Relaxed surfaces of Hg4BeSe5 (I-4)

Miller indices refer to the conventional cell with roughly a = 9.5 Å, c = 6.0 Å. A slab's termination, or an adsorbate's site, needn't be the most stable one. Unless it was free, the lattice is the bulk crystal's, which may come from another functional.

A (100) slab with C added as an adsorbate (2 Be, 1 C, 8 Hg and 10 Se atoms), relaxed in RPBE with the first 14 atoms held:
21
Lattice="6.1269 0 0 0 9.6357 0 0 0 24.4955" pbc="T T F"
Se 5.052 8.694 6.798
Hg 3.067 0.556 6.921
Se 1.122 1.875 7.755
Hg 3.452 6.852 8.184
Se 4.765 4.661 8.484
Be 0.013 0.05 8.567
Se 1.288 7.913 9.397
Hg 3.08 2.769 9.553
Se 4.839 0.809 10.311
Hg 6.111 5.782 10.638
Hg 3.047 8.671 11.358
Se 1.776 4.009 11.684
Hg 0.016 2.049 12.442
Se 4.351 6.54 12.598
Hg 0.027 8.12 13.426
Be 3.061 4.313 13.515
Se 1.836 0.183 13.588
Se 4.217 2.58 14.174
C 2.802 5.044 15.099
Hg 5.063 4.981 15.665
Se 1.592 5.367 16.363

A (100) slab with C added as an adsorbate (2 Be, 1 C, 8 Hg and 10 Se atoms), relaxed in RPBE with the first 14 atoms held:
21
Lattice="6.1269 0 0 0 9.6357 0 0 0 24.4955" pbc="T T F"
Se 5.052 8.694 6.798
Hg 3.067 0.556 6.921
Se 1.122 1.875 7.755
Hg 3.452 6.852 8.184
Se 4.765 4.661 8.484
Be 0.013 0.05 8.567
Se 1.288 7.913 9.397
Hg 3.08 2.769 9.553
Se 4.839 0.809 10.311
Hg 6.111 5.782 10.638
Hg 3.047 8.671 11.358
Se 1.776 4.009 11.684
Hg 0.016 2.049 12.442
Se 4.351 6.54 12.598
C 1.022 0.321 13.538
Be 3.001 4.896 13.461
Se 2.769 0.373 13.941
Hg 0.087 8.021 13.957
Se 4.233 3.177 14.295
Hg 6.118 4.608 15.089
Se 2.004 6.067 15.14

A (100) slab with C added as an adsorbate (2 Be, 1 C, 8 Hg and 10 Se atoms), relaxed in RPBE with the first 14 atoms held:
21
Lattice="6.1269 0 0 0 9.6357 0 0 0 24.4955" pbc="T T F"
Se 5.052 8.694 6.798
Hg 3.067 0.556 6.921
Se 1.122 1.875 7.755
Hg 3.452 6.852 8.184
Se 4.765 4.661 8.484
Be 0.013 0.05 8.567
Se 1.288 7.913 9.397
Hg 3.08 2.769 9.553
Se 4.839 0.809 10.311
Hg 6.111 5.782 10.638
Hg 3.047 8.671 11.358
Se 1.776 4.009 11.684
Hg 0.016 2.049 12.442
Se 4.351 6.54 12.598
Be 2.918 4.93 13.46
Se 1.77 0.074 13.579
Hg 0.181 7.755 13.75
Se 3.228 3.086 14.773
Hg 5.919 3.308 15.226
Se 1.932 5.936 15.235
C 1.796 4.06 15.663

A (100) slab with C added as an adsorbate (2 Be, 1 C, 8 Hg and 10 Se atoms, net moment 0.3 μB), relaxed in RPBE with the first 14 atoms held:
21
Lattice="6.1269 0 0 0 9.6357 0 0 0 24.4955" pbc="T T F"
Se 5.052 8.694 6.798
Hg 3.067 0.556 6.921
Se 1.122 1.875 7.755
Hg 3.452 6.852 8.184
Se 4.765 4.661 8.484
Be 0.013 0.05 8.567
Se 1.288 7.913 9.397
Hg 3.08 2.769 9.553
Se 4.839 0.809 10.311
Hg 6.111 5.782 10.638
Hg 3.047 8.671 11.358
Se 1.776 4.009 11.684
Hg 0.016 2.049 12.442
Se 4.351 6.54 12.598
Be 2.932 4.917 13.464
Se 1.8 0.078 13.587
Hg 0.144 7.825 13.713
Se 3.239 3.075 14.779
Hg 5.936 3.288 15.202
Se 1.926 5.928 15.216
C 1.802 4.064 15.645

A (100) slab (2 Be, 8 Hg and 10 Se atoms), relaxed in RPBE with the first 14 atoms held:
20
Lattice="6.1269 0 0 0 9.6357 0 0 0 24.4955" pbc="T T F"
Se 5.052 8.694 6.798
Hg 3.067 0.556 6.921
Se 1.122 1.875 7.755
Hg 3.452 6.852 8.184
Se 4.765 4.661 8.484
Be 0.013 0.05 8.567
Se 1.288 7.913 9.397
Hg 3.08 2.769 9.553
Se 4.839 0.809 10.311
Hg 6.111 5.782 10.638
Hg 3.047 8.671 11.358
Se 1.776 4.009 11.684
Hg 0.016 2.049 12.442
Se 4.351 6.54 12.598
Be 3.075 4.769 13.427
Se 1.706 0.161 13.514
Hg 0.388 7.608 13.802
Se 4.184 2.944 14.242
Hg 0.001 4.264 15.072
Se 1.985 5.762 15.193

A (310) slab (8 Be, 32 Hg and 40 Se atoms), relaxed in r2SCAN+rVV10 with the first 28 atoms held:
80
Lattice="11.9139 0 0 2.9785 14.7613 0 0 0 25.9491" pbc="T T F"
Hg 5.967 8.152 11.061
Hg 11.924 8.152 11.061
Se 1.721 6.12 11.16
Se 7.678 6.12 11.16
Hg 5.947 4.161 11.564
Hg 11.904 4.161 11.564
Se 1.257 1.843 12.054
Se 7.214 1.843 12.054
Be 0 0 12.269
Be 5.957 0 12.269
Se 4.236 12.919 12.485
Se 10.193 12.919 12.485
Hg 2.969 10.6 12.975
Hg 8.925 10.6 12.975
Se 4.7 8.641 13.379
Se 10.657 8.641 13.379
Hg 2.988 6.61 13.478
Hg 8.945 6.61 13.478
Se 4.468 4.428 13.746
Se 10.425 4.428 13.746
Hg 2.988 2.247 14.013
Hg 8.945 2.247 14.013
Se 4.7 0.216 14.112
Se 10.657 0.216 14.112
Hg 5.947 13.018 14.517
Hg 11.904 13.018 14.517
Se 7.214 10.699 15.006
Se 13.171 10.699 15.006
Se 7.928 1.341 7.444
Se 1.95 5.677 7.374
Se 7.651 6.163 7.433
Se 1.705 1.5 7.538
Hg 7.315 3.763 7.513
Hg 11.943 7.049 8.001
Se 4.623 12.097 8.041
Se 10.687 12.31 8.01
Hg 12.277 3.586 8.094
Hg 3.391 14.331 8.63
Hg 9.301 14.552 8.705
Se 4.481 7.652 8.946
Hg 3.517 10 9.074
Be 8.822 6.128 9.226
Se 10.021 8.065 9.171
Hg 9.051 10.937 9.224
Be 3.106 5.937 9.335
Se 4.45 4.131 9.381
Se 10.187 4.193 9.515
Hg 8.836 1.876 9.941
Hg 2.88 2.163 9.93
Hg 5.771 12.683 10.311
Hg 11.882 12.514 10.415
Se 13.548 14.615 10.493
Se 7.532 14.693 10.506
Se 13.395 10.364 10.755
Se 7.279 10.461 10.888
Be 5.927 8.825 15.283
Be 11.933 8.803 15.279
Se 7.155 6.927 15.419
Se 13.212 6.991 15.451
Hg 5.928 4.474 16.016
Hg 11.906 4.695 15.96
Se 7.675 2.534 16.338
Se 1.715 2.725 16.281
Hg 0.224 0.467 16.405
Hg 3.426 11.119 16.418
Hg 9.171 10.344 16.521
Se 10.108 13.064 16.602
Hg 5.336 0.363 16.707
Se 4.769 13.243 16.92
Hg 9.204 6.76 16.961
Hg 3.437 6.884 17.037
Se 4.841 9.056 17.169
Se 10.947 8.823 17.286
Be 9.407 2.992 17.541
Be 3.385 2.908 17.68
Hg 11.794 14.457 17.713
Se 4.366 4.778 18.137
Se 10.362 4.812 18.137
Se 10.493 1.319 18.445
Se 4.167 1.237 18.693

A (110) slab (4 Be, 16 Hg and 20 Se atoms), relaxed in r2SCAN+rVV10 with the first 14 atoms held:
40
Lattice="5.9569 0 0 0 13.2029 0 0 0 27.3429" pbc="T T F"
Hg 5.947 4.037 11.601
Hg 2.969 10.639 11.601
Se 1.721 5.97 12.115
Se 4.7 12.572 12.115
Hg 2.988 1.23 12.935
Hg 0.01 7.832 12.935
Se 4.468 3.301 13.671
Se 1.489 9.902 13.671
Hg 2.988 5.371 14.408
Hg 0.01 11.973 14.408
Se 1.721 0.631 15.228
Se 4.7 7.233 15.228
Hg 5.947 2.564 15.742
Hg 2.969 9.166 15.742
Se 4.302 9.363 7.001
Hg 4.231 11.671 7.734
Se 5.125 0.719 8.414
Se 1.998 7.276 8.462
Hg 0.251 9.303 8.773
Hg 0.039 5.859 8.87
Hg 3.139 1.663 9.527
Se 1.491 11.519 9.602
Se 4.02 4.663 9.767
Be 0.079 13.034 10.334
Be 3.008 6.675 10.39
Se 4.352 8.377 10.946
Se 1.182 1.69 11.052
Se 4.16 11.513 16.291
Se 1.374 4.826 16.397
Be 3.058 0.169 17.009
Be 0.03 6.528 16.953
Se 1.041 8.54 17.576
Se 4.469 1.684 17.741
Hg 0.16 11.54 17.816
Hg 3.017 7.344 18.473
Hg 3.23 3.9 18.57
Se 4.976 5.927 18.881
Se 2.147 12.484 18.929
Hg 1.253 1.532 19.609
Se 1.324 3.84 20.342

A (310) slab (8 Be, 32 Hg and 40 Se atoms), relaxed in r2SCAN+rVV10 with the first 28 atoms held:
80
Lattice="11.9139 0 0 2.9785 14.7613 0 0 0 25.9491" pbc="T T F"
Hg 5.947 13.018 11.16
Hg 11.904 13.018 11.16
Se 7.214 10.699 11.649
Se 13.171 10.699 11.649
Be 5.957 8.857 11.865
Be 11.914 8.857 11.865
Se 7.214 7.014 12.081
Se 13.171 7.014 12.081
Hg 5.947 4.696 12.57
Hg 11.904 4.696 12.57
Se 1.721 2.737 12.975
Se 7.678 2.737 12.975
Hg 5.967 0.705 13.074
Hg 11.924 0.705 13.074
Se 4.468 13.285 13.341
Se 10.425 13.285 13.341
Hg 2.988 11.104 13.608
Hg 8.945 11.104 13.608
Se 4.7 9.072 13.707
Se 10.657 9.072 13.707
Hg 2.969 7.113 14.112
Hg 8.925 7.113 14.112
Se 4.236 4.795 14.601
Se 10.193 4.795 14.601
Be 2.978 2.952 14.817
Be 8.935 2.952 14.817
Se 4.236 1.11 15.033
Se 10.193 1.11 15.033
Se 10.482 0.153 7.058
Se 13.697 10.047 7.076
Hg 13.222 12.499 7.129
Se 7.581 10.315 7.161
Se 7.698 6.019 7.716
Se 1.714 6.182 7.653
Hg 5.767 11.761 7.943
Hg 6.466 8.173 8.277
Se 1.457 1.719 8.389
Hg 12.194 8.176 8.368
Se 7.374 1.719 8.503
Hg 12.429 4.111 8.631
Be 11.766 0.25 8.769
Hg 6.365 4.082 8.827
Se 10.367 12.978 8.973
Se 4.055 12.955 9.26
Be 6.371 0.068 9.439
Hg 2.712 10.495 9.48
Hg 8.841 10.982 9.549
Hg 8.928 6.532 10.038
Hg 2.931 6.563 10.002
Se 4.644 8.66 10.063
Se 10.471 8.757 10.128
Se 10.449 4.382 10.346
Se 4.368 4.384 10.449
Hg 2.741 2.196 10.567
Hg 8.906 2.19 10.586
Se 4.673 0.245 10.768
Se 10.695 0.229 10.78
Hg 5.875 13.625 15.589
Hg 11.845 13.616 15.607
Se 7.62 11.59 15.86
Se 13.641 11.612 15.893
Hg 6.074 9.383 16.008
Hg 11.906 9.481 16
Hg 6.402 5.057 16.058
Se 13.232 7.139 16.267
Se 7.573 7.345 16.455
Hg 0.378 1.049 16.6
Hg 6.352 1.011 16.595
Se 1.873 3.155 16.749
Se 7.869 3.084 16.779
Hg 11.677 4.615 17.037
Be 9.305 11.767 17.167
Be 3.434 11.898 17.194
Hg 2.957 8.553 17.399
Se 10.257 13.616 17.718
Se 4.36 13.732 17.759
Se 10.491 10.213 18.116
Se 4.536 10.268 18.123
Hg 9.967 7.743 18.224
Se 10.163 5.389 18.891

A (310) slab (8 Be, 32 Hg and 40 Se atoms), relaxed in r2SCAN+rVV10 with the first 26 atoms held:
80
Lattice="5.9569 0 0 0 29.5227 0 0 0 25.9491" pbc="T T F"
Se 1.257 10.699 11.283
Se 4.236 25.461 11.283
Be 0 8.857 11.498
Be 2.978 23.618 11.498
Se 1.257 7.014 11.714
Se 4.236 21.776 11.714
Hg 5.947 4.696 12.203
Hg 2.969 19.457 12.203
Se 1.721 2.737 12.608
Se 4.7 17.498 12.608
Hg 0.01 0.705 12.707
Hg 2.988 15.466 12.707
Se 4.468 13.285 12.975
Se 1.489 28.047 12.975
Hg 2.988 11.104 13.242
Hg 0.01 25.865 13.242
Se 4.7 9.072 13.341
Se 1.721 23.834 13.341
Hg 2.969 7.113 13.746
Hg 5.947 21.875 13.746
Se 4.236 4.795 14.235
Se 1.257 19.556 14.235
Be 2.978 2.952 14.451
Be 0 17.714 14.451
Se 4.236 1.11 14.666
Se 1.257 15.871 14.666
Se 4.133 25.538 7.141
Se 1.839 6.168 7.335
Se 4.888 20.747 7.327
Hg 4.047 23.106 7.345
Se 4.357 16.643 8.049
Se 1.447 1.697 8.189
Hg 0.183 7.664 8.324
Hg 0.63 4.087 8.398
Se 4.443 13.118 8.493
Hg 3.294 19.112 8.464
Se 1.299 27.866 8.491
Hg 0.082 25.382 8.839
Be 3.392 14.979 8.955
Be 0.324 0.114 9.167
Se 1.798 23.507 9.581
Se 4.536 8.875 9.727
Hg 2.94 11.56 9.655
Hg 0.023 21.631 9.671
Hg 3.08 6.598 9.809
Se 4.48 4.391 9.994
Se 1.362 19.27 10.096
Hg 5.765 17.13 10.174
Hg 3.032 2.079 10.27
Se 1.732 15.128 10.324
Se 4.637 0.059 10.54
Hg 2.693 27.292 10.485
Hg 5.926 13.269 10.852
Hg 2.947 28.063 15.097
Se 1.659 11.75 15.409
Hg 5.672 14.04 15.464
Se 4.711 26.203 15.625
Hg 0.053 9.73 15.679
Hg 2.786 24.202 15.775
Se 4.341 22.062 15.853
Se 1.502 7.418 15.955
Hg 0.102 5.211 16.14
Se 1.558 2.934 16.222
Hg 5.918 0.249 16.294
Hg 3.001 19.701 16.278
Se 4.776 17.824 16.368
Be 3.303 11.695 16.782
Be 0.414 26.353 16.994
Hg 3.06 15.949 17.11
Se 4.277 13.466 17.458
Hg 0.316 22.219 17.485
Se 1.465 28.213 17.456
Hg 3.162 4.145 17.625
Hg 3.609 7.722 17.552
Se 4.426 10.113 17.76
Se 1.378 24.689 17.9
Se 4.818 5.641 18.615
Hg 1.069 18.225 18.604
Se 1.909 20.585 18.622
Se 1.155 15.794 18.808

A (100) slab (5 Be, 20 Hg and 25 Se atoms), relaxed in r2SCAN+rVV10 with the first 18 atoms held:
50
Lattice="5.9569 0 0 0 9.3359 0 0 0 38.1782" pbc="T T F"
Se 4.236 2.988 15.208
Hg 0.01 7.351 15.365
Se 1.721 5.455 16.101
Hg 2.969 0.943 16.406
Hg 5.947 3.725 17.104
Se 4.7 8.549 17.409
Hg 2.988 6.653 18.146
Se 1.257 1.68 18.302
Be 0 0 19.089
Se 4.468 4.668 19.089
Se 1.257 7.656 19.876
Hg 2.988 2.683 20.033
Se 4.7 0.787 20.769
Hg 5.947 5.611 21.074
Hg 2.969 8.392 21.772
Se 1.721 3.881 22.077
Hg 0.01 1.985 22.814
Se 4.236 6.348 22.97
Se 4.929 8.39 8.035
Hg 3.004 0.555 8.23
Se 1.061 1.869 8.942
Se 4.638 4.506 9.439
Hg 3.306 6.684 9.444
Be 0.04 0.033 9.77
Hg 2.92 2.899 10.632
Se 1.25 7.653 10.66
Se 4.639 0.828 11.4
Hg 5.804 5.436 11.597
Hg 3.007 8.451 12.556
Se 1.696 3.901 12.755
Hg 5.917 1.987 13.409
Se 4.268 6.322 13.605
Se 1.448 0.036 14.449
Be 2.984 4.681 14.428
Se 1.448 9.3 23.729
Be 2.984 4.655 23.75
Se 4.268 3.014 24.574
Hg 5.917 7.349 24.769
Se 1.696 5.435 25.423
Hg 3.007 0.885 25.622
Hg 5.804 3.899 26.581
Se 4.639 8.508 26.778
Se 1.25 1.683 27.519
Hg 2.92 6.437 27.546
Be 0.04 9.303 28.408
Hg 3.306 2.652 28.734
Se 4.638 4.83 28.739
Se 1.061 7.467 29.236
Hg 3.004 8.781 29.948
Se 4.929 0.946 30.144

A (111) slab (5 Be, 20 Hg and 25 Se atoms), relaxed in r2SCAN+rVV10 with the first 17 atoms held:
50
Lattice="11.0745 0 0 -3.2042 10.6008 0 0 0 24.9459" pbc="T T F"
Hg 0.801 0.937 10.637
Se -0.013 10.404 10.647
Hg 9.407 4.432 10.953
Se 0.801 3.516 11.242
Se -1.34 7.044 11.493
Hg 7.216 7.893 11.516
Hg 7.929 0.803 11.862
Be 5.537 4.111 12.348
Se 7.13 10.364 12.457
Se 7.63 3.344 12.583
Hg 3.134 7.427 12.848
Se 5.525 6.293 12.858
Hg 3.869 0.321 13.164
Se 3.134 10.006 13.453
Se 4.197 2.933 13.704
Hg 1.679 3.782 13.727
Hg -0.812 7.293 14.073
Se 2.037 4.688 6.626
Hg 0.421 6.465 7.138
Se -0.664 8.517 7.928
Se -0.02 1.124 8.029
Se 8.988 3.899 8.238
Hg 7.734 9.235 8.202
Be 9.061 1.76 8.542
Se 6.441 7.186 8.856
Hg 1.784 4.245 9.046
Hg 6.679 4.224 9.048
Se 7.568 0.319 9.184
Hg 4.067 7.73 9.409
Hg 5.234 1.216 9.837
Be -0.036 8.262 10.034
Se 4.581 3.771 10.275
Se 1.879 7.144 10.399
Be 7.864 10.584 14.559
Se 1.595 6.247 14.65
Se -0.258 2.255 14.822
Se -1.062 9.866 14.809
Hg 8.262 3.695 15.435
Hg 6.4 6.979 15.507
Se 8.871 6.091 15.917
Hg 4.259 10.314 15.939
Se 6.719 9.541 16.08
Be 2.861 6.854 16.29
Hg 4.818 3.332 16.367
Hg 1.319 2.092 16.7
Se 7.055 2.088 16.964
Se 4.564 5.83 17.046
Hg 0.695 10.192 16.962
Se 2.63 8.65 17.419
Se 3.23 1.793 18.168

A (121) slab (3 Be, 12 Hg and 15 Se atoms), relaxed in r2SCAN+rVV10 with the first 10 atoms held:
30
Lattice="7.2423 0 0 -3.5675 10.4841 0 0 0 23.5919" pbc="T T F"
Hg 4.901 5.744 10.489
Se 0.133 6.676 10.583
Se 4.944 3.098 10.74
Hg 2.333 2.556 11.072
Se -1.171 10.453 11.641
Hg 3.575 9.604 11.9
Se 3.332 6.996 12.275
Be 1.225 6.266 12.496
Se 1.283 4.076 12.966
Hg 6.125 2.942 13.103
Se 5.056 2.841 7.184
Se -1.106 9.221 7.214
Hg 3.407 1.053 7.253
Se 3.814 6.192 8.061
Hg 3.762 8.724 8.387
Se 1.002 2.662 8.778
Hg 1.628 5.147 8.896
Be 6.073 2.234 8.974
Hg 0.017 9.158 9.56
Se 2.394 10.455 9.66
Hg 0.021 10.008 13.914
Se 6.189 0.363 14.078
Se -0.007 7.262 14.087
Hg 4.551 6.29 14.493
Hg 2.729 2.906 14.828
Se 5.036 3.96 15.387
Be -3.101 10.133 15.441
Hg 1.853 7.669 15.636
Se 2.299 0.629 15.969
Se 4.053 8.255 16.531

A (201) slab (6 Be, 24 Hg and 30 Se atoms), relaxed in r2SCAN+rVV10 with the first 22 atoms held:
60
Lattice="9.3359 0 0 0 15.136 0 0 0 24.9608" pbc="T T F"
Se 5.455 1.491 10.542
Hg 2.683 7.607 10.744
Se 4.668 5.861 10.914
Hg 1.985 11.667 11.096
Se 2.988 14.097 11.391
Hg 0.943 0.697 11.552
Se 3.881 9.866 11.572
Be 0 4.689 11.833
Se 1.68 3.214 11.988
Hg 8.392 8.696 12.101
Se 0.787 6.714 12.379
Hg 7.351 12.831 12.581
Se 0 11.085 12.751
Hg 6.653 1.755 12.933
Se 7.656 4.185 13.228
Hg 5.611 5.921 13.389
Se 8.549 15.089 13.409
Be 4.668 9.912 13.67
Se 6.348 8.437 13.825
Hg 3.725 13.92 13.938
Se 5.455 11.938 14.217
Hg 2.683 2.918 14.418
Se 4.847 10.303 6.797
Hg 4.222 12.638 7.17
Se 3.063 3.59 7.59
Se 4.202 15.02 7.756
Hg 1.919 1.374 8.094
Se 1.978 7.926 8.183
Hg 1.419 5.426 8.32
Se 1.039 11.315 8.498
Be 0.399 9.248 8.735
Se 9.231 0.195 8.99
Hg 8.248 12.429 9.168
Hg 4.919 10.204 9.282
Hg 7.704 2.199 9.493
Se 7.722 8.989 9.459
Se 8.598 4.641 9.682
Hg 6.847 6.628 9.822
Be 4.654 14.65 9.887
Hg 3.68 3.453 10.212
Se 6.048 12.901 10.238
Se 4.689 1.182 14.55
Hg 1.719 7.019 14.887
Se 2.802 9.553 14.857
Se 3.844 5.235 15.182
Be 0.146 0.076 15.51
Hg 0.719 11.536 15.506
Se 1.852 13.792 15.778
Hg 8.573 4.034 15.885
Se 0.919 2.061 16.128
Hg 7.628 8.12 16.241
Hg 7.042 12.469 16.257
Hg 6.318 1.495 16.61
Hg 4.136 8.504 16.654
Se 0.14 6.368 16.761
Be 5.23 5.3 16.864
Se 7.94 14.707 17.083
Se 8.409 10.441 17.172
Se 6.492 3.8 17.658
Se 5.61 7.11 17.997

A (111) slab (5 Be, 20 Hg and 25 Se atoms), relaxed in r2SCAN+rVV10 with the first 18 atoms held:
50
Lattice="11.0745 0 0 -3.2042 10.6008 0 0 0 24.8507" pbc="T T F"
Hg 3.869 8.543 10.584
Se 6.338 7.627 10.873
Se 7.402 0.554 11.123
Hg 4.883 1.403 11.147
Hg 2.392 4.914 11.493
Be 0 8.222 11.978
Se 4.797 3.874 12.088
Se 2.092 7.455 12.214
Hg 0.801 0.937 12.479
Se -0.013 10.404 12.489
Hg 9.407 4.432 12.795
Se 0.801 3.516 13.084
Se -1.34 7.044 13.335
Hg 7.216 7.893 13.358
Hg 7.929 0.803 13.704
Be 5.537 4.111 14.19
Se 7.13 10.364 14.299
Se 7.63 3.344 14.425
Se 7.936 1.216 7.519
Hg 6.47 3.166 7.489
Se 5.454 5.433 7.667
Se 3.538 7.973 7.926
Be 3.377 5.836 8.192
Hg 1.752 9.666 8.278
Se 4.14 1.431 8.4
Se 1.865 4.481 8.851
Hg 1.747 1.521 9.033
Be 8.56 1.674 9.524
Hg -0.508 5.473 9.461
Se -0.377 8.064 9.714
Hg 8.31 8.858 9.851
Se 10.661 0.788 9.988
Se 8.69 3.871 10.204
Hg 6.253 5.048 10.246
Se 5.436 6.33 14.621
Hg 2.87 7.3 14.788
Se 2.844 10.015 15.043
Hg 3.498 0.749 15.308
Se 4.296 3.125 15.708
Hg 1.69 3.715 15.742
Hg -0.69 7.286 16.088
Be -3.144 10.548 16.415
Hg 9.28 3.635 16.634
Se 1.612 6.185 16.677
Hg 6.816 6.94 16.713
Se -1.103 9.791 16.724
Hg 4.607 9.789 16.727
Se 0.126 2.06 17.118
Se 8.806 5.839 17.815
Se 6.687 9.354 17.915
